Relaxed crystal structures

OsIr3 (Pm-3m), relaxed in r2SCAN:
{"group": "Pm-3m", "cell": {"a": 3.839}, "sites": [["Os", "1a", 0, 0, 0], ["Ir", "3c", 0, 0.5, 0.5]]}
